Relaxed structures from a DFT study of the midpoint of the slip by 1/3[1-100] on (0001) in a random hcp Ru0.917W0.083 alloy

They can include metastable forms and reference structures, such as a clean host or a free molecule. Learned potentials proposed many of the starting structures, and made any amorphous part.

The alloy (Ru66W6), relaxed in r2SCAN with the slip held at 50% of its length:
72
Lattice="8.1501 -4.7055 0 0 9.411 0 -0.6792 -0.3921 12.9582" pbc="T T T"
Ru 0.643 0.412 1.23
Ru 2.023 2.808 1.226
W 7.471 2.755 1.179
Ru 3.396 5.137 1.231
Ru 7.461 -1.991 1.274
Ru 4.768 -1.943 1.264
Ru 3.427 0.364 1.261
Ru 6.114 0.402 1.258
Ru 4.759 2.728 1.28
Ru 0.689 5.067 1.271
Ru 6.11 5.091 1.275
Ru 2.039 7.426 1.255
W 2.03 1.185 3.33
Ru 7.458 -3.532 3.36
Ru 3.388 -1.194 3.374
Ru 6.115 -1.165 3.372
Ru 4.773 1.182 3.362
Ru 7.475 1.187 3.359
Ru 0.664 3.524 3.362
Ru 3.403 3.541 3.358
Ru 6.122 3.513 3.365
Ru 2.039 5.874 3.351
Ru 4.751 5.879 3.366
Ru 0.687 8.233 3.363
Ru 4.767 -1.968 5.502
Ru 7.466 -1.97 5.488
Ru 0.667 0.399 5.504
Ru 3.373 0.396 5.486
Ru 6.122 0.396 5.493
W 4.74 2.742 5.511
Ru 7.484 2.736 5.482
Ru 2.03 2.751 5.504
Ru 0.679 5.101 5.503
Ru 3.392 5.11 5.478
Ru 6.115 5.115 5.5
Ru 2.019 7.435 5.498
W 3.386 -1.181 7.593
Ru 7.461 -3.519 7.652
Ru 6.112 -1.162 7.672
Ru 2.022 1.18 7.657
Ru 4.776 1.183 7.666
Ru 7.463 1.177 7.663
Ru 0.671 3.53 7.653
Ru 3.398 3.539 7.675
Ru 6.116 3.528 7.673
Ru 2.044 5.866 7.654
Ru 4.744 5.869 7.657
Ru 0.669 8.238 7.668
Ru 7.488 -1.969 9.786
Ru 0.676 0.389 9.769
Ru 3.39 0.395 9.798
Ru 6.108 0.407 9.8
Ru 2.046 2.729 9.797
Ru 4.741 2.736 9.793
Ru 7.483 2.736 9.794
Ru 0.688 5.107 9.765
Ru 3.388 5.094 9.8
Ru 6.122 5.113 9.795
Ru 2.042 7.445 9.794
W 4.776 -1.966 9.866
Ru 7.472 -3.476 11.884
Ru 3.389 -1.217 11.906
Ru 6.165 -1.173 11.924
Ru 7.49 1.15 11.882
Ru 4.743 1.181 11.923
Ru 3.396 3.5 11.915
Ru 0.674 3.579 11.854
Ru 6.103 3.558 11.872
Ru 4.76 5.842 11.935
Ru 2.024 5.891 11.894
Ru 0.696 8.216 11.907
W 2.022 1.156 11.975

The alloy (Ru66W6), relaxed in r2SCAN with the slip held at 50% of its length:
72
Lattice="8.1501 -4.7055 0 0 9.411 0 0 -0.7842 12.96" pbc="T T T"
Ru 6.817 -3.927 1.089
Ru 2.739 -1.584 1.064
Ru 5.435 -1.568 1.068
Ru 1.308 0.772 1.097
Ru 4.127 0.773 1.086
Ru 6.763 0.809 1.058
Ru 0.015 3.145 1.076
Ru 5.405 3.126 1.057
Ru 2.711 3.168 1.092
W 8.144 3.15 1.12
Ru 1.398 5.498 1.066
Ru 4.038 5.484 1.075
W 2.719 0.813 3.321
Ru 8.113 -3.921 3.427
Ru 4.051 -1.57 3.392
Ru 6.829 -1.57 3.387
Ru 5.485 0.755 3.399
Ru 8.139 0.788 3.372
Ru 1.323 3.123 3.408
Ru 4.096 3.143 3.387
Ru 6.767 3.137 3.384
Ru 2.724 5.469 3.4
Ru 5.428 5.495 3.379
Ru 1.38 7.86 3.382
Ru 5.444 -2.353 5.499
Ru 1.359 0.013 5.508
Ru 4.044 0.004 5.486
Ru 6.809 -0.003 5.495
Ru -0.001 2.342 5.495
W 5.416 2.34 5.482
Ru 2.713 2.362 5.517
Ru 1.351 4.708 5.496
Ru 4.078 4.718 5.496
Ru 6.786 4.719 5.502
Ru 2.703 7.047 5.49
Ru 0.003 7.051 5.49
Ru 8.139 -3.912 7.636
W 4.063 -1.573 7.578
Ru 6.799 -1.557 7.626
Ru 2.701 0.793 7.637
Ru 5.456 0.793 7.642
Ru 8.147 0.786 7.621
Ru 1.347 3.137 7.629
Ru 4.078 3.144 7.644
Ru 6.796 3.132 7.635
Ru 2.717 5.473 7.627
Ru 5.426 5.478 7.627
Ru 1.344 7.849 7.623
W 5.456 -2.364 9.847
Ru 1.352 0 9.782
Ru 4.077 0.005 9.79
Ru 6.793 0.015 9.795
Ru 0.013 2.34 9.796
Ru 5.427 2.344 9.766
Ru 2.718 2.358 9.809
Ru 1.367 4.708 9.784
Ru 4.066 4.71 9.809
Ru 6.804 4.709 9.796
Ru 2.715 7.044 9.775
Ru 0.011 7.051 9.819
Ru 8.147 -3.913 11.932
Ru 4.062 -1.583 11.925
Ru 6.806 -1.562 11.94
Ru 5.444 0.799 11.924
Ru 1.348 3.144 11.932
Ru 4.091 3.14 11.922
Ru 6.796 3.13 11.923
Ru 0.009 5.483 11.909
Ru 2.717 5.486 11.931
Ru 5.437 5.473 11.937
Ru 1.365 7.825 11.927
W 2.712 0.786 11.957

The alloy (Ru66W6), relaxed in r2SCAN with the slip held at 50% of its length:
72
Lattice="8.1501 -4.7055 0 0 9.411 0 0.6792 -0.3921 12.9592" pbc="T T T"
Ru 6.8 -3.903 1.104
Ru 5.437 -1.564 1.085
Ru 8.165 -1.574 1.117
Ru 1.335 0.789 1.114
Ru 4.091 0.783 1.084
Ru 6.788 0.793 1.101
Ru 5.422 3.132 1.102
W 8.152 3.14 1.133
Ru 2.712 3.151 1.117
Ru 1.366 5.482 1.104
Ru 4.061 5.492 1.095
Ru 2.721 7.83 1.11
Ru 8.135 -3.146 3.235
Ru 4.091 -0.794 3.207
Ru 6.792 -0.77 3.189
W 2.709 1.56 3.229
Ru 5.438 1.572 3.199
Ru 8.155 1.559 3.226
Ru 1.362 3.923 3.237
Ru 4.097 3.955 3.211
Ru 6.784 3.96 3.205
Ru 2.711 6.251 3.194
Ru 5.406 6.273 3.185
Ru 1.375 8.59 3.252
Ru 6.142 -1.973 5.518
Ru 4.713 0.395 5.48
Ru 7.46 0.379 5.51
Ru 0.677 2.727 5.534
W 6.123 2.727 5.501
Ru 3.397 2.771 5.532
Ru 2.039 5.111 5.533
Ru 4.764 5.101 5.518
Ru 3.368 7.445 5.49
Ru 0.663 7.459 5.532
Ru 7.497 -4.294 5.551
Ru 2.011 0.393 5.554
W 4.745 -1.177 7.546
Ru 7.472 -1.165 7.633
Ru 3.388 1.185 7.634
Ru 6.125 1.18 7.623
Ru 2.028 3.532 7.627
Ru 4.758 3.53 7.643
Ru 7.469 3.524 7.648
Ru 0.673 5.881 7.632
Ru 3.4 5.874 7.629
Ru 6.101 5.87 7.624
Ru 2.031 8.237 7.641
Ru 0.673 1.185 7.65
Ru 2.047 5.096 9.744
Ru 7.486 -4.307 9.764
W 6.135 -1.97 9.817
Ru 2.035 0.397 9.751
Ru 4.759 0.396 9.769
Ru 7.465 0.409 9.762
Ru 0.694 2.736 9.766
Ru 3.399 2.75 9.766
Ru 6.1 2.735 9.751
Ru 4.742 5.101 9.772
Ru 0.69 7.444 9.783
Ru 3.397 7.43 9.764
Ru 4.737 -1.2 11.922
Ru 7.494 -1.171 11.949
Ru 0.673 1.191 11.929
W 3.396 1.174 11.948
Ru 6.136 1.195 11.923
Ru 2.02 3.534 11.928
Ru 4.774 3.535 11.926
Ru 7.467 3.527 11.93
Ru 0.682 5.873 11.915
Ru 3.391 5.878 11.937
Ru 6.114 5.864 11.94
Ru 2.05 8.219 11.913

The alloy (Ru66W6), relaxed in r2SCAN with the slip held at 50% of its length:
72
Lattice="8.1501 -4.7055 0 0 9.411 0 -0.6792 0.3921 12.9642" pbc="T T T"
Ru 6.804 -3.904 1.107
Ru 5.437 -1.567 1.1
Ru 1.328 0.792 1.097
Ru 4.099 0.779 1.101
Ru 6.787 0.789 1.097
Ru 0.01 3.129 1.119
Ru 5.42 3.131 1.113
Ru 2.712 3.166 1.09
Ru 1.372 5.48 1.11
Ru 4.067 5.493 1.09
W 0 7.848 1.102
Ru 2.715 7.825 1.112
Ru 4.072 -0.812 3.222
Ru 6.787 -0.786 3.233
Ru -0.011 1.582 3.238
Ru 5.464 1.584 3.22
Ru 4.073 3.924 3.234
Ru 6.788 3.92 3.24
Ru 0.007 6.278 3.25
Ru 2.723 6.26 3.212
Ru 5.431 6.273 3.242
W 2.72 1.578 3.251
Ru 1.333 3.923 3.254
Ru 1.366 8.62 3.258
Ru 6.798 -3.875 5.343
Ru 4.113 0.792 5.286
Ru 6.803 0.784 5.343
Ru -0.038 3.112 5.346
Ru 1.383 5.523 5.343
Ru 4.078 5.494 5.328
Ru -0.012 7.848 5.35
Ru 2.698 7.8 5.325
Ru 5.425 -1.568 5.359
Ru 1.344 0.795 5.382
Ru 2.697 3.139 5.377
W 5.413 3.103 5.394
W 3.341 -0.352 7.494
Ru 0.695 4.325 7.626
Ru 7.46 -2.756 7.653
Ru 0.687 -0.397 7.678
Ru 6.103 -0.377 7.67
Ru 2.029 1.949 7.698
Ru 7.467 1.943 7.678
Ru 4.757 1.963 7.682
Ru 3.425 4.333 7.66
Ru 6.128 4.315 7.654
Ru 2.036 6.63 7.672
Ru 4.735 6.672 7.674
Ru 6.125 -3.526 9.762
W 4.771 -1.18 9.809
Ru 7.488 -1.18 9.765
Ru 0.672 1.179 9.768
Ru 3.402 1.17 9.776
Ru 6.103 1.183 9.76
Ru 2.038 3.543 9.766
Ru 4.751 3.526 9.773
Ru 7.473 3.522 9.779
Ru 0.689 5.877 9.761
Ru 3.384 5.886 9.766
Ru 2.053 8.216 9.762
Ru 7.456 -2.726 11.891
Ru 3.379 -0.417 11.907
Ru 6.134 -0.39 11.915
W 2.042 1.96 11.947
Ru 4.773 1.977 11.908
Ru 7.475 1.953 11.896
Ru 0.66 4.317 11.886
Ru 3.417 4.317 11.887
Ru 6.11 4.315 11.889
Ru 4.761 6.649 11.92
Ru 2.035 6.665 11.908
Ru 0.693 8.998 11.885

The alloy (Ru66W6), relaxed in r2SCAN with the slip held at 50% of its length:
72
Lattice="8.1501 -4.7055 0 0 9.411 0 0 0.7842 12.9586" pbc="T T T"
Ru 5.434 -1.564 1.064
Ru 1.327 0.798 1.082
Ru 4.099 0.775 1.07
Ru 6.783 0.786 1.077
Ru 0.012 3.129 1.084
Ru 5.419 3.122 1.09
Ru 2.709 3.165 1.064
Ru 1.377 5.485 1.069
Ru 4.066 5.498 1.077
Ru 6.801 5.507 1.071
W 0.001 7.845 1.067
Ru 2.72 7.827 1.091
Ru 8.131 -3.125 3.249
Ru 6.796 -0.777 3.225
W 2.717 1.574 3.205
Ru 5.459 1.574 3.23
Ru 4.083 3.935 3.243
Ru 6.791 3.918 3.238
Ru 2.719 6.27 3.239
Ru 5.432 6.265 3.244
Ru 4.069 -0.806 3.256
Ru 1.34 3.928 3.251
Ru 0.002 6.271 3.257
Ru 1.365 8.611 3.253
Ru 4.051 0.786 5.347
Ru 5.434 -1.565 5.368
Ru 1.35 0.792 5.382
Ru 6.797 0.782 5.378
Ru 0 3.13 5.353
Ru 2.709 3.14 5.37
W 5.425 3.124 5.402
Ru 8.147 3.134 5.377
Ru 1.362 5.492 5.38
Ru 4.079 5.502 5.38
Ru 6.786 5.503 5.382
Ru 2.713 7.833 5.383
Ru 6.835 -0.786 7.445
W 4.037 -0.813 7.487
Ru 5.478 1.529 7.494
Ru 0.002 1.586 7.464
Ru 2.703 1.595 7.472
Ru 8.134 1.576 7.48
Ru 1.333 3.914 7.479
Ru 4.087 3.924 7.492
Ru 6.789 3.927 7.512
Ru 2.717 6.267 7.479
Ru 5.415 6.299 7.501
Ru 1.334 8.642 7.48
Ru 6.808 -3.153 9.776
Ru 2.69 -0.81 9.806
W 5.491 -0.753 9.802
Ru 1.337 1.558 9.769
Ru 4.086 1.554 9.757
Ru 6.791 1.591 9.798
Ru 0.016 3.907 9.799
Ru 2.732 3.946 9.793
Ru 5.383 3.904 9.788
Ru 1.368 6.267 9.787
Ru 4.057 6.288 9.803
Ru 0.039 8.624 9.827
Ru 5.438 -2.368 11.916
Ru 8.142 -2.342 11.882
Ru 1.375 -0.008 11.899
Ru 4.066 -0.025 11.9
Ru 6.801 0.001 11.902
W 2.724 2.355 11.895
Ru 5.437 2.363 11.895
Ru 1.34 4.707 11.892
Ru 4.098 4.717 11.898
Ru 6.786 4.702 11.905
Ru 0.008 7.055 11.912
Ru 2.721 7.05 11.905

The alloy (Ru66W6), relaxed in r2SCAN with the slip held at 50% of its length:
72
Lattice="8.1501 -4.7055 0 0 9.411 0 0.6792 0.3921 12.9584" pbc="T T T"
W 8.154 3.135 1.034
Ru 5.443 -1.565 1.101
Ru 8.15 -1.573 1.069
Ru 1.334 0.791 1.094
Ru 4.088 0.792 1.096
Ru 6.785 0.779 1.062
Ru 5.417 3.129 1.079
Ru 2.715 3.156 1.058
Ru 1.371 5.494 1.072
Ru 4.068 5.489 1.077
Ru 6.81 5.501 1.088
Ru 2.714 7.835 1.086
Ru 8.137 -3.124 3.229
Ru 4.068 -0.806 3.236
Ru 6.8 -0.774 3.191
W 2.707 1.578 3.187
Ru 5.464 1.577 3.211
Ru 8.149 1.567 3.209
Ru 1.339 3.926 3.218
Ru 4.081 3.932 3.209
Ru 6.796 3.913 3.204
Ru 2.719 6.265 3.209
Ru 5.428 6.265 3.201
Ru 1.366 8.614 3.227
Ru 5.447 -1.574 5.373
Ru 8.144 -1.574 5.366
Ru 1.345 0.796 5.402
Ru 4.052 0.784 5.354
Ru 6.799 0.781 5.378
Ru 2.707 3.141 5.384
W 5.42 3.132 5.383
Ru 8.16 3.128 5.36
Ru 1.356 5.49 5.384
Ru 4.076 5.504 5.373
Ru 6.793 5.509 5.369
Ru 2.705 7.831 5.374
Ru 8.136 -3.133 7.514
W 4.075 -0.787 7.498
Ru 6.793 -0.767 7.502
Ru 2.706 1.575 7.505
Ru 5.45 1.567 7.521
Ru 8.145 1.577 7.504
Ru 1.354 3.913 7.507
Ru 4.081 3.927 7.516
Ru 6.801 3.915 7.498
Ru 2.712 6.25 7.495
Ru 5.419 6.28 7.518
Ru 1.343 8.636 7.511
Ru 8.16 -1.592 9.594
Ru 1.35 0.804 9.608
Ru 4.075 0.771 9.614
Ru 6.796 0.81 9.622
Ru 5.453 3.128 9.589
Ru 2.726 3.158 9.633
Ru 8.166 3.158 9.646
Ru 1.354 5.464 9.588
Ru 4.052 5.521 9.616
Ru 6.796 5.485 9.604
Ru 2.712 7.802 9.579
W 5.458 -1.587 9.761
Ru 2.084 -0.402 11.889
Ru 7.468 -0.41 11.911
Ru 0.684 1.973 11.915
W 3.412 1.955 11.925
Ru 6.107 1.971 11.916
Ru 4.752 4.309 11.891
Ru 7.452 4.327 11.927
Ru 1.997 4.351 11.936
Ru 0.687 6.636 11.906
Ru 3.404 6.688 11.938
Ru 6.134 -2.787 11.963
Ru 4.753 -0.404 11.984

The alloy (Ru66W6), relaxed in r2SCAN with the slip held at 50% of its length:
72
Lattice="8.1492 -4.705 0 0 9.4099 0 -0.6791 -0.3921 12.9638" pbc="T T T"
W 0.624 0.367 1.101
Ru 7.493 -1.938 1.249
Ru 2.065 7.439 1.243
Ru 4.776 -1.977 1.268
Ru 3.366 0.396 1.274
Ru 6.118 0.385 1.268
Ru 7.468 2.742 1.251
Ru 2.037 2.75 1.27
Ru 4.75 2.752 1.26
Ru 0.684 5.109 1.257
Ru 3.381 5.101 1.266
Ru 6.099 5.094 1.271
Ru 0.692 8.231 3.349
Ru 7.478 -3.513 3.351
Ru 3.379 -1.189 3.357
Ru 6.125 -1.181 3.355
W 2.043 1.186 3.412
Ru 4.763 1.184 3.36
Ru 7.471 1.18 3.363
Ru 0.672 3.529 3.366
Ru 3.413 3.526 3.366
Ru 6.118 3.521 3.357
Ru 2.029 5.893 3.357
Ru 4.752 5.879 3.376
Ru 4.74 -1.956 5.482
Ru 7.479 -1.968 5.497
Ru 0.662 0.387 5.489
Ru 3.407 0.373 5.514
W 6.111 0.391 5.505
Ru 4.767 2.749 5.485
Ru 2.037 2.764 5.529
Ru 7.463 2.758 5.502
Ru 0.692 5.096 5.484
Ru 3.383 5.1 5.486
Ru 6.117 5.082 5.491
Ru 2.041 7.443 5.498
Ru 2.036 1.171 7.629
W 4.76 5.872 7.65
Ru 7.479 -3.507 7.671
Ru 3.377 -1.183 7.672
Ru 6.128 -1.173 7.669
Ru 4.756 1.189 7.679
Ru 7.478 1.176 7.682
Ru 0.661 3.537 7.654
Ru 3.411 3.513 7.667
Ru 6.108 3.515 7.654
Ru 2.032 5.884 7.657
Ru 0.684 8.228 7.662
Ru 4.736 -1.958 9.805
Ru 7.474 -1.953 9.782
Ru 0.676 0.388 9.786
Ru 3.399 0.389 9.806
Ru 6.1 0.393 9.803
W 2.041 2.744 9.816
Ru 4.768 2.743 9.8
Ru 7.461 2.747 9.793
Ru 0.688 5.101 9.805
Ru 3.392 5.11 9.811
Ru 6.112 5.092 9.784
Ru 2.047 7.445 9.762
Ru 7.445 -3.488 11.863
Ru 6.115 -1.189 11.912
Ru 1.992 1.18 11.941
Ru 4.733 1.196 11.919
Ru 7.464 1.176 11.9
Ru 0.664 3.536 11.913
Ru 3.422 3.518 11.924
Ru 6.13 3.535 11.911
Ru 2.04 5.883 11.904
Ru 4.761 5.852 11.884
Ru 0.699 8.199 11.853
W 3.41 -1.164 11.967

The alloy (Ru66W6), relaxed in r2SCAN with the slip held at 50% of its length:
72
Lattice="8.1492 -4.705 0 0 9.4099 0 0 -0.7842 12.9587" pbc="T T T"
Ru 6.779 -3.928 1.067
Ru 2.724 -1.577 1.089
Ru 5.435 -1.571 1.076
Ru 8.141 -1.551 1.071
W 1.306 0.8 1.084
Ru 4.122 0.8 1.078
Ru 6.755 0.775 1.071
Ru 2.704 3.127 1.083
Ru 5.457 3.128 1.073
Ru 8.134 3.124 1.081
Ru 1.395 5.492 1.072
Ru 4.058 5.488 1.1
Ru 8.116 -3.914 3.407
Ru 4.08 -1.563 3.368
Ru 6.805 -1.587 3.381
W 2.756 0.757 3.403
Ru 5.459 0.806 3.389
Ru 1.338 3.123 3.392
Ru 4.087 3.142 3.379
Ru 6.777 3.138 3.397
Ru 0.017 5.5 3.362
Ru 2.682 5.503 3.394
Ru 5.458 5.483 3.416
Ru 1.359 7.855 3.384
Ru 5.418 -2.354 5.497
Ru 1.349 -0.003 5.499
Ru 4.083 -0.011 5.5
W 6.794 -0.006 5.482
Ru 0.015 2.347 5.495
Ru 2.714 2.368 5.522
Ru 5.437 2.358 5.489
Ru 8.147 2.362 5.495
Ru 1.365 4.697 5.48
Ru 4.064 4.704 5.495
Ru 6.794 4.692 5.512
Ru 2.717 7.062 5.497
Ru 6.811 -1.564 7.628
Ru 0.007 0.803 7.647
Ru 2.712 0.778 7.608
Ru 5.441 0.796 7.647
Ru 1.342 3.141 7.638
Ru 4.093 3.119 7.627
Ru 6.786 3.119 7.633
Ru 0.009 5.486 7.637
Ru 2.707 5.499 7.616
W 5.433 5.482 7.622
Ru 1.362 7.838 7.62
Ru 4.057 -1.571 7.651
Ru 5.423 -2.351 9.813
Ru 1.346 -0.007 9.806
Ru 4.09 -0.004 9.78
Ru 6.792 -0.002 9.784
Ru -0.001 2.345 9.794
W 2.713 2.363 9.794
Ru 5.447 2.35 9.807
Ru 8.14 2.359 9.801
Ru 1.369 4.718 9.808
Ru 4.063 4.719 9.809
Ru 6.794 4.697 9.795
Ru 2.72 7.053 9.776
Ru 8.148 -3.915 11.93
Ru 6.8 -1.558 11.924
Ru 2.697 0.788 11.935
Ru 5.447 0.791 11.915
Ru 8.147 0.777 11.923
Ru 1.357 3.145 11.931
Ru 4.084 3.136 11.942
Ru 6.791 3.135 11.941
Ru 2.722 5.486 11.935
Ru 5.425 5.472 11.924
Ru 1.351 7.832 11.917
W 4.056 -1.56 11.958

The alloy (Ru66W6), relaxed in r2SCAN with the slip held at 50% of its length:
72
Lattice="8.1492 -4.705 0 0 9.4099 0 0.6791 -0.3921 12.9603" pbc="T T T"
Ru 5.426 -1.575 1.092
Ru 8.148 -1.557 1.098
W 1.362 0.778 1.099
Ru 4.078 0.78 1.12
Ru 6.796 0.788 1.102
Ru 2.699 3.136 1.101
Ru 5.422 3.131 1.113
Ru 8.135 3.137 1.105
Ru 1.367 5.494 1.109
Ru 4.077 5.492 1.101
Ru 6.782 5.485 1.093
Ru 2.718 7.837 1.106
Ru 5.457 -3.135 3.225
Ru 8.158 -3.105 3.184
Ru 4.053 -0.822 3.193
Ru 6.774 -0.805 3.187
Ru 5.463 1.599 3.216
Ru 8.182 1.598 3.214
Ru 1.328 3.904 3.196
Ru 4.07 3.914 3.187
Ru 6.773 3.913 3.192
Ru 2.737 6.271 3.221
Ru 1.341 8.603 3.218
W 2.748 1.605 3.394
Ru 6.088 -1.958 5.504
Ru 3.396 -1.949 5.536
Ru 4.74 0.382 5.494
W 7.447 0.373 5.483
Ru 0.698 2.738 5.512
Ru 6.154 2.768 5.52
Ru 2.018 5.087 5.494
Ru 4.731 5.101 5.502
Ru 7.497 5.068 5.516
Ru 1.995 0.345 5.553
Ru 3.426 2.793 5.583
Ru 0.707 7.47 5.565
Ru 4.745 -1.17 7.625
Ru 7.481 -1.168 7.623
Ru 0.682 1.191 7.646
Ru 3.394 1.164 7.64
Ru 6.106 1.178 7.633
Ru 2.024 3.54 7.634
Ru 4.786 3.527 7.641
Ru 7.468 3.515 7.632
Ru 0.676 5.867 7.631
Ru 3.383 5.883 7.628
W 6.118 5.874 7.593
Ru 2.045 -1.179 7.66
Ru 7.463 0.394 9.75
W 3.392 2.759 9.749
Ru 6.105 -1.959 9.785
Ru 2.023 0.39 9.781
Ru 4.774 0.386 9.753
Ru 0.673 2.741 9.769
Ru 6.128 2.737 9.785
Ru 2.045 5.109 9.767
Ru 4.744 5.116 9.778
Ru 7.473 5.089 9.759
Ru 3.405 7.437 9.754
Ru 0.669 7.45 9.767
W 4.745 -1.167 11.931
Ru 7.486 -1.163 11.937
Ru 0.675 1.185 11.928
Ru 3.381 1.182 11.938
Ru 6.126 1.184 11.935
Ru 2.026 3.535 11.93
Ru 4.769 3.527 11.932
Ru 7.461 3.522 11.943
Ru 0.677 5.876 11.935
Ru 3.397 5.87 11.947
Ru 6.107 5.865 11.917
Ru 2.024 8.227 11.914

The alloy (Ru66W6), relaxed in r2SCAN with the slip held at 50% of its length:
72
Lattice="8.1492 -4.705 0 0 9.4099 0 -0.6791 0.3921 12.9626" pbc="T T T"
Ru 5.437 -1.571 1.099
W 1.336 0.771 1.056
Ru 4.074 0.779 1.113
Ru 6.79 0.782 1.119
Ru 0.007 3.148 1.099
Ru 5.439 3.138 1.103
Ru 2.707 3.153 1.086
Ru 1.364 5.492 1.111
Ru 4.068 5.491 1.117
Ru 6.781 5.479 1.121
Ru -0.012 7.841 1.1
Ru 2.722 7.834 1.105
Ru 1.372 -0.792 3.248
Ru 4.068 -0.79 3.235
Ru 6.804 -0.776 3.233
Ru -0.005 1.578 3.229
Ru 5.443 1.581 3.226
Ru 1.347 3.926 3.231
Ru 4.09 3.91 3.227
Ru 0.002 6.279 3.241
Ru 2.712 6.274 3.236
Ru 5.434 6.267 3.234
W 2.726 1.575 3.322
Ru 6.792 3.918 3.252
Ru 5.439 -1.565 5.3
Ru 1.328 0.765 5.345
Ru 0.015 3.141 5.345
Ru 5.448 3.144 5.344
Ru 1.357 5.486 5.337
Ru 4.058 5.482 5.329
Ru -0.001 7.86 5.343
Ru 2.731 -1.558 5.354
Ru 4.093 0.749 5.389
W 6.798 0.762 5.39
Ru 2.712 3.179 5.363
Ru 6.77 5.479 5.374
W 4.769 -2.735 7.597
Ru 2.068 1.95 7.614
Ru 2.05 6.663 7.641
Ru 7.494 -2.716 7.657
Ru 3.369 -0.418 7.693
Ru 6.101 -0.392 7.691
Ru 4.785 1.986 7.656
Ru 7.483 1.976 7.679
Ru 0.64 4.315 7.65
Ru 3.405 4.288 7.659
Ru 6.096 4.3 7.677
Ru 0.649 9.005 7.676
W 2.026 3.535 9.737
Ru 4.742 -1.186 9.782
Ru 7.458 -1.184 9.761
Ru 0.68 1.184 9.773
Ru 3.416 1.178 9.757
Ru 6.114 1.18 9.78
Ru 4.756 3.525 9.769
Ru 7.456 3.532 9.774
Ru 0.691 5.894 9.769
Ru 3.397 5.892 9.766
Ru 6.121 5.873 9.781
Ru 2.037 8.227 9.76
Ru 7.46 -2.731 11.892
W 3.388 -0.391 11.918
Ru 6.128 -0.379 11.917
Ru 2.026 1.965 11.926
Ru 4.767 1.972 11.887
Ru 7.469 1.956 11.899
Ru 0.668 4.318 11.89
Ru 3.412 4.313 11.915
Ru 6.102 4.306 11.917
Ru 4.748 6.647 11.892
Ru 2.039 6.654 11.903
Ru 0.668 9.012 11.884

The alloy (Ru66W6), relaxed in r2SCAN with the slip held at 50% of its length:
72
Lattice="8.1492 -4.705 0 0 9.4099 0 0 0.7842 12.9616" pbc="T T T"
W 1.342 0.77 1.034
Ru 5.432 -1.573 1.072
Ru 4.078 0.779 1.088
Ru 6.791 0.779 1.086
Ru 5.438 3.145 1.082
Ru 8.132 3.135 1.061
Ru 0.007 3.152 1.084
Ru 2.71 3.151 1.061
Ru 1.363 5.489 1.072
Ru 4.071 5.489 1.081
Ru 6.776 5.479 1.074
Ru 2.721 7.839 1.081
Ru 8.145 -3.124 3.221
Ru 4.064 -0.798 3.217
Ru 6.801 -0.789 3.231
Ru 5.447 1.585 3.23
Ru 1.346 3.924 3.248
Ru 4.093 3.916 3.236
Ru 6.796 3.911 3.24
Ru 0.009 6.284 3.236
Ru 2.711 6.273 3.232
W 2.73 1.585 3.305
Ru 5.432 6.276 3.264
Ru 1.361 8.61 3.256
Ru 5.416 -1.56 5.351
Ru 1.353 0.773 5.365
Ru 4.078 0.762 5.392
W 6.798 0.776 5.396
Ru 0.009 3.126 5.375
Ru 5.442 3.142 5.37
Ru 2.717 3.156 5.386
Ru 8.141 3.154 5.384
Ru 1.36 5.487 5.374
Ru 4.076 5.495 5.372
Ru 6.78 5.484 5.375
Ru 2.727 7.835 5.376
Ru 4.031 -0.785 7.498
Ru 6.841 -0.819 7.48
Ru 0.014 1.56 7.464
Ru 2.708 1.57 7.481
Ru 5.445 1.566 7.487
Ru 1.306 3.93 7.481
Ru 4.12 3.932 7.481
Ru 6.759 3.925 7.475
Ru 0.012 6.285 7.511
Ru 2.694 6.277 7.464
W 5.439 6.274 7.535
Ru 1.392 8.622 7.478
W 2.711 3.932 9.72
Ru 6.826 -3.146 9.807
Ru 2.709 -0.786 9.787
Ru 5.44 -0.784 9.778
Ru 8.132 -0.766 9.827
Ru 1.321 1.574 9.812
Ru 4.12 1.591 9.783
Ru 6.751 1.551 9.794
Ru 5.462 3.925 9.82
Ru 8.138 3.908 9.769
Ru 1.393 6.269 9.811
Ru 4.04 6.266 9.805
Ru 5.426 -2.364 11.903
Ru 8.141 -2.337 11.896
Ru 1.346 -0.006 11.891
W 4.076 0.004 11.884
Ru 6.79 0.011 11.913
Ru 8.146 2.347 11.907
Ru 2.704 2.355 11.922
Ru 5.441 2.366 11.898
Ru 1.364 4.71 11.905
Ru 4.077 4.694 11.9
Ru 6.794 4.7 11.914
Ru 2.718 7.05 11.908
